Relaxed point defects in Na2HfMoO6 (P21/c)

Each is one defect in a periodic cell, named by the atoms that it adds and removes. Nearby atoms may have rearranged, and its site needn't be the most stable one. Unless it was free, the lattice is the bulk crystal's, which may come from another functional.

One O vacancy (Hf8Mo8Na16O47), relaxed in r2SCAN:
79
Lattice="-10.9235 0 -0.0099 -5.4548 5.5427 7.7846 10.9097 0 -15.5692" pbc="T T T"
O -0.339 0.14 -13.608
O 5.066 0.071 -13.566
O 1.537 1.102 -11.975
O 6.989 1.109 -11.964
Mo -0.006 0.004 -11.688
Hf 2.709 2.761 -11.693
O -1.104 1.554 -11.417
O 4.367 1.561 -11.436
Na -2.727 0.296 -9.863
Na 2.769 0.149 -9.793
Na 5.434 2.898 -9.803
Na -0.054 2.966 -9.779
O 2.326 2.632 -9.668
O -3.14 2.69 -9.67
O 3.73 4.363 -8.163
O -1.175 1.687 -8.073
O 4.284 1.691 -8.064
O -1.644 4.332 -8.107
Hf 5.437 0.016 -7.803
Hf 0.078 0.056 -7.788
Mo 2.684 2.725 -7.794
Mo -2.72 2.782 -7.808
Hf 5.259 5.434 -7.839
Hf -0.007 5.532 -7.794
O -3.83 1.236 -7.511
O 1.166 3.85 -7.534
O -4.228 4.015 -7.52
O 1.697 1.166 -7.438
Na -5.406 2.6 -5.863
O -2.356 2.862 -5.93
O 3.13 2.911 -5.929
O -5.83 0.07 -5.789
O -0.413 0.057 -5.801
Na -0.01 2.634 -5.808
Na 2.684 5.396 -5.812
Na -2.738 5.279 -5.746
O -3.942 1.131 -4.166
O 1.527 1.114 -4.232
O -4.39 3.984 -4.191
O 1.083 3.977 -4.167
Mo -5.467 0.004 -3.909
Mo -0.001 0.007 -3.911
Hf -2.733 2.777 -3.906
Hf 2.725 2.763 -3.928
Mo -0.001 5.54 -3.903
O -6.573 1.549 -3.625
O -1.094 1.551 -3.646
O -7.003 4.429 -3.62
O -1.543 4.435 -3.631
Na -8.144 0.103 -2.057
Na -2.769 0.178 -2.044
Na -5.401 2.897 -2.038
Na -0.074 2.941 -1.98
O -5.054 5.486 -2.036
O 0.386 5.461 -2.026
O -3.083 2.672 -1.885
O -8.662 2.544 -1.828
O -7.147 4.472 -0.441
O -6.774 1.655 -0.281
O -1.139 1.699 -0.253
O -1.678 4.36 -0.284
Mo -8.076 3.012 -0.108
Mo -2.734 2.779 -0.012
O -9.768 3.762 0.228
O -4.325 3.854 0.227
O -3.817 1.21 0.262
O -7.901 2.791 1.758
O -2.382 2.878 1.861
Na -5.406 2.583 1.979
Na -10.987 2.679 2.005
Na -2.715 5.336 1.985
Na -8.212 5.506 2.026
O -9.821 3.995 3.609
O -4.377 3.992 3.616
Hf -2.738 2.776 3.882
O -12.447 4.415 4.134
O -6.992 4.416 4.139
O -10.555 5.48 5.755
O -5.051 5.515 5.769
